Relaxed surfaces of NbGaGe (Fdd2)

Miller indices refer to the conventional cell with roughly a = 5.1 Å, b = 9.0 Å, c = 8.7 Å. A slab's termination, or an adsorbate's site, needn't be the most stable one. Unless it was free, the lattice is the bulk crystal's, which may come from another functional.

A (110) slab with N added as an adsorbate (Ga8Ge8NNb8), relaxed in RPBE with the first 12 atoms held:
25
Lattice="5.1952 0 0 0 8.7282 0 0 0 21.498" pbc="T T F"
Ga 5.178 0.621 6.028
Ga 2.044 2.613 6.049
Ge 4.692 3.91 6.186
Ge 2.509 5.979 6.161
Nb 5.138 6.596 6.321
Nb 2.592 8.652 6.333
Nb 3.834 2.189 8.192
Nb 1.287 4.356 8.23
Ge 1.22 1.413 8.367
Ga 3.858 5.16 8.458
Ga 1.392 7.275 8.497
Ge 3.99 8.023 8.473
Ga 5.124 2.898 10.532
Ge 2.504 3.639 10.508
Ge 0.055 5.829 10.541
Ga 2.636 0.767 10.582
Nb 0.029 8.713 10.715
Nb 2.641 6.528 10.845
Ge 4.114 1.543 12.72
Nb 3.726 4.326 12.725
Nb 1.445 2.327 12.814
Ga 4.326 7.131 12.931
Ge 1.655 8.251 12.922
Ga 1.111 5.263 12.989
N 2.236 3.835 13.877

A (110) slab with N added as an adsorbate (Ga8Ge8NNb8), relaxed in RPBE with the first 12 atoms held:
25
Lattice="5.1952 0 0 0 8.7282 0 0 0 21.498" pbc="T T F"
Ga 5.178 0.621 6.028
Ga 2.044 2.613 6.049
Ge 4.692 3.91 6.186
Ge 2.509 5.979 6.161
Nb 5.138 6.596 6.321
Nb 2.592 8.652 6.333
Nb 3.834 2.189 8.192
Nb 1.287 4.356 8.23
Ge 1.22 1.413 8.367
Ga 3.858 5.16 8.458
Ga 1.392 7.275 8.497
Ge 3.99 8.023 8.473
Ga 2.583 0.771 10.511
Ga 5.127 2.914 10.501
Ge 2.518 3.697 10.594
Ge 0.074 5.764 10.653
Nb 5.167 8.725 10.718
Nb 2.651 6.587 10.805
Ge 3.877 1.52 12.691
Nb 1.289 2.303 12.779
Nb 4.11 4.329 12.768
Ga 4.4 7.088 12.93
Ge 1.617 8.288 12.861
Ga 1.558 5.313 13.106
N 0.493 3.78 13.829
